Relaxed surfaces of SnNb6O16 (C2/c)

Miller indices refer to the conventional cell with roughly a = 42.2 Å, b = 4.9 Å, c = 5.6 Å, beta = 99.0°. A slab's termination, or an adsorbate's site, needn't be the most stable one. Unless it was free, the lattice is the bulk crystal's, which may come from another functional.

A (111) slab (36 Nb, 96 O and 6 Sn atoms), relaxed in r2SCAN:
138
Lattice="7.422 0 0 0.3134 21.2548 0 0 0 26.6263" pbc="T T F"
O 3.141 14.338 7.098
O 6.006 8.108 7.289
O 1.324 1.651 7.694
Sn 6.973 20.362 7.879
O 4.286 16.642 8.299
O 7.119 10.401 8.571
O 5.665 14.454 8.576
Nb 3.627 14.871 8.63
O 5.397 19.296 8.743
O 2.504 4.083 8.837
O 1.077 8.212 8.816
Nb 6.448 8.638 8.834
O 0.701 13.126 9.07
O 1.71 15.825 9.143
O 3.83 1.873 9.164
Nb 1.768 2.36 9.188
O 6.411 0.74 9.257
O 3.495 6.836 9.312
O 4.522 9.558 9.34
Nb 7.278 14.81 9.306
O 6.853 16.871 9.346
Nb 2.707 8.539 9.529
O 7.328 3.371 9.582
O 2.233 10.606 9.636
O 0.614 19.403 9.555
Nb 5.484 2.344 9.729
O 3.519 13.108 9.692
Nb 5.015 17.775 9.675
O 5.033 4.326 9.874
O 6.311 6.868 9.911
Nb 0.462 11.452 10.01
Nb 1.284 17.645 9.956
O 3.029 18.173 9.954
Nb 4.117 11.437 10.182
Nb 3.208 5.177 10.294
O 5.878 11.866 10.259
Nb 6.905 5.21 10.426
O 1.613 0.838 10.524
O 1.249 5.645 10.5
O 4.371 15.92 10.849
O 7.241 9.69 11.11
O 7.117 14.719 11.129
Sn 7.694 20.994 11.164
O 2.61 3.451 11.392
O 2.533 8.464 11.365
Sn 3.729 21.108 11.434
O 5.442 18.368 11.471
O 5.47 2.064 11.573
O 0.881 12.076 11.747
O 0.986 17.28 11.77
O 3.713 5.817 11.979
O 3.79 11.038 12.025
O 2.07 19.877 12.228
O 6.621 4.759 12.267
O 2.184 15.015 12.395
O 5.023 8.756 12.619
O 4.789 13.685 12.597
Nb 3.938 15.493 12.593
O 0.221 7.43 12.818
Nb 6.781 9.224 12.857
Nb 0.232 15.378 12.854
O 0.405 2.417 13.001
O 3.456 17.475 13.049
O 3.045 1.179 13.07
Nb 3.094 9.111 13.07
O 6.031 16.292 13.092
Nb 2.254 2.859 13.165
Nb 5.94 2.818 13.302
O 6.294 11.206 13.261
Nb 1.795 18.437 13.325
O 1.442 10.048 13.365
O 1.705 4.963 13.535
Nb 5.481 18.396 13.461
O 4.279 3.78 13.577
Nb 4.641 12.144 13.556
O 7.33 18.838 13.625
O 4.69 20.076 13.556
Nb 7.504 5.877 13.772
Nb 0.955 12.031 13.769
O 7.514 13.825 13.809
Nb 3.797 5.761 14.033
O 2.946 7.569 14.029
O 2.712 12.499 14.007
O 5.552 6.239 14.231
O 5.665 1.378 14.398
O 1.114 16.496 14.36
O 3.945 10.217 14.601
O 4.022 15.438 14.647
O 6.75 3.975 14.857
O 6.855 9.179 14.879
O 2.265 19.191 15.053
Sn 4.006 0.147 15.193
O 2.294 2.887 15.155
O 5.126 17.804 15.234
O 5.202 12.791 15.261
Sn 0.041 0.261 15.462
O 0.619 6.536 15.498
O 0.494 11.565 15.517
O 3.365 5.335 15.777
O 6.486 15.61 16.127
O 6.122 20.416 16.102
Nb 0.83 16.045 16.2
Nb 4.527 16.078 16.332
O 1.857 9.389 16.367
Nb 3.619 9.818 16.444
Nb 7.274 9.803 16.616
O 4.706 3.081 16.672
Nb 6.451 3.61 16.67
O 1.424 14.386 16.715
O 2.703 16.929 16.753
O 4.216 8.147 16.934
Nb 2.251 18.911 16.898
Nb 2.72 3.48 16.951
O 5.502 10.649 16.99
O 0.407 17.883 17.044
O 7.121 1.852 17.071
Nb 5.028 12.716 17.098
O 0.882 4.383 17.281
Nb 0.457 6.444 17.321
O 3.214 11.697 17.286
O 4.24 14.419 17.314
Nb 5.968 18.895 17.438
O 1.325 20.515 17.37
O 6.026 5.43 17.483
O 3.906 19.382 17.462
O 7.035 8.129 17.556
Nb 1.287 12.617 17.792
O 6.659 13.043 17.81
O 5.231 17.171 17.789
O 2.338 1.959 17.883
Nb 4.108 6.383 17.996
O 2.071 6.801 18.05
O 0.616 10.854 18.056
O 3.45 4.613 18.328
Sn 0.762 0.893 18.747
O 6.412 19.604 18.932
O 1.729 13.147 19.337
O 4.595 6.917 19.528

A (71-1) slab (48 Nb, 128 O and 8 Sn atoms), relaxed in r2SCAN:
184
Lattice="7.422 0 0 -1.6267 23.759 0 0 0 27.8892" pbc="T T F"
O 2.421 0.679 7.332
O 2.035 22.165 7.629
O 5.907 0.772 7.725
O 3.539 4.492 7.76
O 3.043 7.444 7.793
O -1.4 22.575 7.921
O -0.824 19.786 7.998
O 4.017 11.329 8.129
Nb 0.796 0.671 8.219
O 3.536 14.285 8.199
Nb 4.221 0.434 8.262
O 0.725 2.629 8.295
O 0.736 5.623 8.265
O 6.468 7.695 8.272
Nb 1.26 7.465 8.577
O 1.26 9.452 8.639
O -0.413 14.585 8.615
O 1.228 12.475 8.666
Nb 4.711 7.519 8.793
O 4.002 20.632 8.81
O 1.796 16.294 8.909
O 5.934 3.963 9.048
Nb 1.697 14.393 8.97
Sn 3.338 17.766 8.976
O 1.69 19.224 8.967
Nb 5.826 21.076 9.018
Nb 5.215 14.375 9.129
Nb 2.13 21.133 9.113
O 3.866 2.045 9.201
Sn -0.168 18.146 9.163
Nb 3.962 3.988 9.333
Nb 0.299 4.11 9.344
O 6.418 10.824 9.411
Nb 0.796 10.939 9.68
Nb 4.445 10.974 9.744
O 2.828 23.051 9.748
O 4.338 9.012 9.802
O 1.317 0.361 9.892
O 4.662 6.045 9.9
O 0.331 21.566 9.954
O 4.867 15.806 10.177
O 2.261 4.529 10.303
O 1.71 7.194 10.255
O 5.15 12.919 10.282
O 6.001 19.582 10.582
O 2.714 11.434 10.681
O 2.067 14.137 10.711
O 5.279 22.277 10.775
O 0.335 2.825 11.014
O -0.176 5.418 11.019
O 3.329 18.035 11.112
O 2.812 20.896 11.183
O 0.797 9.668 11.354
O 0.26 12.251 11.444
O 4.882 3.892 11.557
Nb -0.133 22.727 11.599
O 5.39 0.963 11.72
Nb 3.653 22.826 11.663
Nb 1.834 5.743 11.911
Nb 5.6 5.814 11.932
O 5.72 7.755 11.953
O 5.298 10.785 11.96
O 0.798 18.958 11.95
O 1.585 23.046 12.006
O 2.797 2.137 12.28
O 3.564 6.065 12.283
Nb 2.238 12.625 12.297
Nb 6.041 12.671 12.341
O 6.196 14.59 12.324
Sn 4.396 16.013 12.269
Nb 2.569 19.302 12.274
Sn 0.51 15.894 12.431
O 6.003 17.403 12.385
Nb -1.203 19.263 12.409
O 0.688 0.429 12.562
O 3.991 13.032 12.645
Nb 0.798 2.327 12.672
Nb 4.541 2.392 12.685
O 3.214 8.982 12.671
O -0.432 21.23 12.777
O 1.075 7.245 12.879
Nb 1.195 9.129 13.021
Nb 4.986 9.175 12.982
O 1.535 4.296 13.122
O 4.517 19.755 13.169
O 1.406 14.003 13.345
O 4.031 22.32 13.35
O 1.967 11.135 13.485
O 6.559 2.79 13.597
O 6.076 5.384 13.602
O 2.632 17.895 13.794
O -0.465 9.626 13.914
O 2.061 20.567 13.976
O 6.387 12.298 14.096
O 4.57 1.05 14.287
O 4.087 3.644 14.293
O -0.37 19.058 14.405
O 4.987 7.873 14.539
O 0.191 16.19 14.544
O 4.502 10.438 14.72
O 1.688 2.138 14.767
Nb 4.033 21.017 14.907
Nb 0.401 21.064 14.868
O 0.522 22.948 15.01
O 2.029 8.963 15.112
Nb 6.105 4.042 15.204
Nb 2.426 4.107 15.217
O 5.028 17.161 15.244
O 5.804 21.211 15.218
O 2.535 6.004 15.327
Nb 2.8 10.93 15.48
O 3.016 12.79 15.504
Sn 1.087 14.299 15.458
Nb 2.978 17.522 15.549
O 7.081 0.369 15.606
O 0.426 4.297 15.609
Nb 6.45 10.891 15.616
Sn 4.623 14.179 15.621
O 2.822 15.603 15.565
Nb -0.641 17.567 15.593
O 0.011 7.146 15.883
O 0.799 11.235 15.939
O 3.721 19.408 15.929
O 3.299 22.438 15.936
Nb 5.045 0.62 15.957
Nb 1.389 0.69 15.978
O 5.255 5.471 16.169
Nb 5.366 7.367 16.227
O 5.764 2.542 16.332
Nb 1.729 7.466 16.29
O 1.337 17.942 16.446
O 0.8 20.525 16.535
O 6.206 9.297 16.707
O 5.69 12.157 16.777
O 3.4 1.016 16.87
O 2.889 3.609 16.875
O 3.74 7.916 17.114
O -0.47 16.056 17.179
O -1.118 18.758 17.208
O 3.018 10.61 17.308
O 0.962 1.905 17.586
O 3.869 17.274 17.607
O -0.113 22.999 17.634
O 4.152 14.386 17.712
O 1.266 8.627 17.935
O 5.983 0.389 17.99
O 1.907 6.073 17.997
O 6.19 7.142 18.142
Nb 4.574 19.219 18.146
O 4.681 21.18 18.087
Nb 0.801 19.254 18.209
Nb 2.924 2.324 18.545
O 2.601 19.368 18.478
Nb 6.684 2.446 18.556
O 6.779 4.389 18.689
Sn 1.765 12.046 18.727
O 4.712 2.471 18.842
Nb -0.534 9.059 18.777
Nb 3.804 15.818 18.76
Nb 3.193 9.116 18.871
O -0.093 10.969 18.922
Sn 5.681 12.426 18.913
Nb -0.1 15.799 18.919
O -0.199 13.899 18.981
O 5.017 9.56 19.079
Nb 4.308 22.674 19.096
O 0.369 17.718 19.224
O 2.009 15.608 19.274
O 0.337 20.741 19.25
Nb 0.337 22.727 19.312
O 2.488 0.811 19.625
O 2.499 3.805 19.595
Nb 6.425 6 19.627
O 2.551 22.498 19.618
Nb 2.427 5.763 19.67
O 5.482 15.907 19.691
O 5.002 18.864 19.761
O 2.42 10.407 19.892
O 2.997 7.618 19.968
O 7.106 1.942 20.129
O -1.446 22.749 20.096
O 4.739 5.662 20.165
O -0.438 8.028 20.26
O 0.803 5.755 20.558

A (20-1) slab (24 Nb, 64 O and 4 Sn atoms), relaxed in r2SCAN:
92
Lattice="4.8932 0 0 2.4466 21.1761 0 0 0 27.1122" pbc="T T F"
O 2.412 6.143 7.305
O 5.054 12.437 7.934
O 1.688 2.19 8.026
O 4.869 5.088 8.043
Nb 3.441 6.307 8.649
O 3.932 8.226 8.592
O 2.773 18.976 8.663
Nb 1.115 3.765 8.768
O 2.585 11.319 8.777
Sn 3.14 0.937 9.112
Nb 6.001 12.556 9.336
O 6.491 14.473 9.314
Nb 3.636 9.917 9.427
O 5.128 17.572 9.444
O 2.701 4.461 9.487
O 5.005 3.106 10.135
O 2.052 6.844 10.076
O 5.241 10.641 10.077
Nb 6.168 16.182 10.122
Nb 3.702 18.875 10.089
O 4.442 20.683 10.24
O 4.557 13.077 10.711
O 2.858 16.975 10.758
O 4.535 5.646 10.919
O 2.723 9.493 10.891
O 2.762 2.118 10.98
Nb 3.565 3.859 11.394
O 2.274 19.484 11.457
Nb 1.116 6.654 11.62
O 2.109 12.008 11.592
O 5.241 15.771 11.577
O 5.34 8.423 11.823
Sn 1.354 0.857 12.068
O 2.045 4.778 12.149
Nb 1.185 10.205 12.095
Nb 3.628 12.957 12.27
O 4.672 18.292 12.253
O 2.976 14.738 12.472
O 2.674 7.221 12.844
O 4.532 11.104 12.804
Nb 3.699 16.523 12.767
O 4.581 3.58 12.883
Nb 6.134 19.321 12.972
O 5.339 21.014 13.141
O 5.194 13.53 13.513
O 2.18 17.442 13.495
O 5.16 6.121 13.618
O 2.146 10.033 13.599
O 2.001 2.548 13.972
Nb 1.206 4.242 14.14
O 2.759 19.982 14.229
Nb 3.641 7.04 14.345
O 2.808 12.458 14.308
O 4.666 16.341 14.268
O 4.363 8.824 14.64
Nb 3.712 10.605 14.842
O 2.668 5.27 14.859
Sn 3.539 1.529 15.044
Nb 6.155 13.358 15.017
O 5.295 18.785 14.963
O 2 15.14 15.289
O 2.099 7.791 15.535
O 5.231 11.554 15.521
Nb 6.224 16.909 15.492
O 5.065 4.079 15.655
Nb 3.775 19.703 15.718
O 2.131 0.268 16.132
O 4.617 14.07 16.221
O 2.805 17.916 16.193
O 4.482 6.587 16.354
O 2.783 10.486 16.401
O 2.898 2.88 16.873
Nb 3.638 4.687 17.023
Nb 1.172 7.381 16.99
O 2.099 12.921 17.035
O 5.287 16.718 17.037
O 7.228 20.457 16.977
O 4.639 19.102 17.625
O 2.212 5.991 17.668
Nb 3.703 13.646 17.685
O 5.742 9.089 17.798
Nb 1.339 11.007 17.776
Sn 1.753 1.45 18
O 4.755 12.244 18.335
Nb 6.225 19.798 18.344
O 4.566 4.586 18.45
O 3.408 15.337 18.521
Nb 3.899 17.255 18.463
O 3.205 0.196 19.086
O 2.471 18.474 19.07
O 2.286 11.126 19.178
O 4.928 17.42 19.807

A (51-1) slab (36 Nb, 96 O and 6 Sn atoms), relaxed in r2SCAN:
138
Lattice="7.422 0 0 2.5693 22.2643 0 0 0 25.8508" pbc="T T F"
O 6.89 16.858 7.345
O 7.225 13.831 7.698
O 2.856 17.262 7.78
O 5.171 18.922 7.752
Sn 6.743 20.31 7.811
O 6.334 10.083 7.972
O 4.512 15.151 8.001
Nb 4.941 17.105 8.091
Nb 8.471 17.158 8.299
O 6.815 7.107 8.373
O 2.32 10.398 8.383
O 4.505 12.177 8.472
O 5.881 3.254 8.64
O 4.017 8.35 8.68
Nb 4.534 10.22 8.73
Nb 7.996 10.322 8.94
O 6.419 0.309 8.996
O 1.881 3.598 9.031
O 2.24 13.691 8.996
O 7.988 18.827 8.974
O 4.087 5.37 9.145
O 3.534 1.542 9.347
Nb 4.039 13.822 9.256
Nb 7.674 13.842 9.343
Nb 4.095 3.415 9.395
Nb 7.562 3.488 9.604
O 8.357 15.845 9.598
O 1.807 6.827 9.68
O 7.641 11.914 9.763
O 5.33 17.092 9.836
O 6.481 20.969 9.786
Nb 3.588 6.991 9.959
Nb 7.248 7.036 10.024
O 5.957 14.422 10.184
O 7.951 9.021 10.27
O 7.188 5.095 10.396
O 4.968 10.203 10.433
O 3.972 22.147 10.39
Nb 3.187 0.215 10.668
Nb 6.839 0.153 10.657
O 3.499 15.353 10.807
O 7.566 2.188 10.922
O 5.519 7.598 10.855
O 4.518 3.386 11.099
O 4.018 12.771 11.094
O 9.209 20.553 11.054
Sn 7.6 19.232 11.156
O 9.426 17.796 11.277
Sn 3.695 19.192 11.301
O 5.106 0.807 11.516
O 3.07 8.555 11.463
O 8.562 13.95 11.569
Nb 5.476 15.86 11.645
Nb 1.867 15.92 11.66
O 3.576 5.954 11.764
O 7.253 16.275 11.925
O 2.658 1.692 12.153
O 8.161 7.103 12.233
O 1.565 10.996 12.162
Nb 5.074 9.025 12.302
Nb 1.453 9.096 12.365
O 5.813 21.286 12.413
O 4.65 17.362 12.479
O 6.83 9.344 12.61
O 6.488 12.28 12.572
O 1.143 4.167 12.816
Nb 4.461 12.551 12.81
O 0.285 0.29 12.899
Nb 8.237 12.625 12.883
Nb 4.664 2.194 12.968
Nb 1.018 2.269 13.041
O 4.336 10.652 13.035
O 5.194 14.529 12.951
O 6.071 5.475 13.24
O 6.413 2.54 13.279
O 2.235 15.797 13.438
O 3.399 19.721 13.371
Nb 4.026 5.723 13.486
Nb 7.828 5.794 13.549
O 4.741 7.717 13.617
O 3.915 3.823 13.689
O 2.821 13.128 13.697
O 8.218 20.809 13.925
O 1.903 8.865 14.087
Nb 2.572 21.224 14.205
Nb 6.182 21.163 14.19
O 4.34 0.869 14.282
O 7.796 14.012 14.334
O 2.41 6.264 14.387
Sn 4.353 17.891 14.55
O 6.045 19.288 14.574
Sn 7.871 17.851 14.695
O 1.461 2.048 14.757
O 8.383 11.433 14.752
O 6.262 16.531 14.797
O 5.335 12.632 14.928
O 7.383 7.222 14.995
O 4.55 21.731 15.043
Nb 2.292 14.604 15.183
Nb 6.063 14.666 15.194
O 7.933 4.617 15.418
O 5.713 9.724 15.455
O 4.077 14.937 15.461
O 4.95 5.798 15.581
O 6.944 0.397 15.667
Nb 5.653 7.783 15.827
Nb 1.891 7.829 15.892
O 2.719 19.991 16.015
O 5.26 2.905 16.088
O 8.99 16.115 16.065
O 3.673 7.992 16.171
Nb 5.34 11.331 16.247
O 7.114 21.239 16.252
Nb 5.227 0.977 16.508
Nb 1.384 11.404 16.456
O 1.945 13.277 16.504
Nb 1.441 0.997 16.595
O 1.393 9.45 16.706
O 3.598 11.221 16.82
O 3.24 1.128 16.855
Nb 4.906 4.497 16.911
O 6.483 14.51 16.855
O 7.483 18.257 16.877
Nb 0.946 4.6 17.121
O 1.462 6.469 17.171
O 7.02 11.565 17.211
O 0.974 2.643 17.379
O 3.159 4.422 17.468
O 6.086 7.713 17.477
Nb 7 19.926 17.552
Nb 3.108 19.979 17.76
O 3.536 21.933 17.85
O 6.567 4.737 17.879
Sn 8.728 16.773 18.04
O 2.878 18.161 18.099
O 5.193 19.822 18.07
O 5.677 0.988 18.153
O 8.58 20.226 18.506

A (51-1) slab (36 Nb, 96 O and 6 Sn atoms), relaxed in r2SCAN:
138
Lattice="7.422 0 0 2.5693 22.2643 0 0 0 25.1398" pbc="T T F"
O 2.142 18.353 7.022
O 3.902 3.946 7.298
O 5.903 18.249 7.33
O 1.881 11.492 7.528
O 3.453 16.085 7.526
Sn 3.496 21.953 7.534
O 7.788 16.133 7.793
Nb 7.892 17.918 7.796
Nb 4.055 18.071 7.845
O 5.437 11.492 7.976
O 3.187 9.374 8.065
O 7.325 9.539 8.328
O 7.537 13.393 8.301
O 1.487 4.47 8.361
Nb 7.696 11.405 8.443
O 2.157 1.111 8.483
Nb 3.696 11.313 8.452
O 3.886 19.877 8.502
Nb 3.515 4.639 8.8
O 7.445 6.683 8.784
O 3.338 13.292 8.884
O 5.482 14.971 8.917
O 6.722 2.782 8.973
O 2.964 6.634 9.138
Nb 3.566 15.122 9.118
Nb 7.281 4.709 9.187
O 9.78 22.196 9.236
O 5.324 5.093 9.261
Nb 7.278 14.86 9.342
O 5.145 8.166 9.436
O 4.196 17.319 9.486
O 8.314 18.239 9.51
Nb 3.227 8.359 9.623
Nb 6.964 8.203 9.655
O 4.622 0.997 9.911
O 9.198 15.638 9.954
O 3.805 10.565 10.127
O 8.246 11.392 10.143
Nb 2.669 1.321 10.212
Nb 6.422 1.394 10.156
O 3.369 3.303 10.364
O 1.427 8.843 10.53
O 6.699 16.544 10.685
Sn 3.434 20.334 10.669
O 5.02 21.749 10.671
O 7.854 4.6 10.885
Sn 6.946 20.386 10.929
O 0.956 1.972 11.048
O 7.309 13.95 11.028
O 5.244 19.072 11.144
O 6.359 9.844 11.21
O 4.258 15.247 11.196
O 6.875 7.191 11.42
Nb 8.688 17.085 11.429
Nb 5.07 17.2 11.467
O 5.896 2.877 11.672
O 3.896 8.368 11.739
O 3.023 17.561 11.709
O 4.854 12.358 11.814
O 6.518 0.222 11.891
Nb 8.371 10.221 12.006
Nb 4.741 10.456 11.979
O 7.848 18.615 12.172
Nb 4.212 3.584 12.283
O 4.31 5.447 12.27
O 2.284 13.546 12.303
O 3.48 1.491 12.36
O 2.649 10.61 12.39
Nb 0.495 3.41 12.509
Nb 4.015 13.89 12.631
O 2.226 3.755 12.836
O 1.861 6.691 12.75
O 8.451 15.81 12.78
O 7.622 11.854 12.87
Nb 7.72 13.717 12.857
O 6.652 20.951 12.968
Nb 3.561 7.08 13.134
Nb 7.191 6.845 13.161
O 5.413 17.079 13.249
O 7.077 4.943 13.326
O 8.035 8.933 13.401
O 4.056 22.004 13.431
O 6.036 14.424 13.468
Nb 6.862 0.101 13.673
Nb 3.244 0.216 13.711
O 5.056 10.11 13.72
O 0.252 2.054 13.944
O 5.572 7.457 13.929
O 9.257 20.494 13.996
O 4.623 3.351 14.112
O 3.553 15.329 14.092
Sn 7.555 19.179 14.211
O 4.078 12.701 14.255
O 5.232 0.757 14.455
O 2.058 17.816 14.469
Sn 3.644 19.232 14.47
O 3.082 8.458 14.61
O 8.563 13.998 14.776
Nb 9.262 15.98 14.928
O 3.685 5.909 14.996
O 8.127 6.736 15.013
Nb 5.51 15.907 14.984
O 2.733 1.663 15.185
O 7.309 16.304 15.229
Nb 1.283 8.942 15.517
Nb 4.967 9.098 15.485
O 6.187 21.326 15.63
O 6.786 9.135 15.703
O 2.883 22.246 15.654
Nb 4.654 2.441 15.797
O 6.607 12.208 15.878
O 4.721 17.37 15.904
Nb 0.944 2.179 16.022
O 1.545 10.667 16.001
Nb 4.651 12.592 15.953
O 6.45 2.33 16.223
O 5.21 14.519 16.167
O 1.171 4.009 16.255
Nb 8.416 12.662 16.339
O 4.486 10.618 16.356
O 3.192 19.688 16.638
Nb 4.235 5.895 16.697
Nb 0.814 5.988 16.688
O 2.353 16.189 16.657
O 4.395 3.907 16.838
O 4.607 7.762 16.812
O 3.022 12.831 16.778
O 1.323 7.927 17.074
O 6.494 5.809 17.164
O 4.143 1.168 17.347
Nb 3.023 21.494 17.295
Nb 6.609 21.647 17.344
O 1.057 1.216 17.613
O 2.628 5.809 17.611
Sn 3.582 17.612 17.606
O 8.03 13.355 17.842
O 8.598 21.317 17.81
O 4.937 21.212 18.118
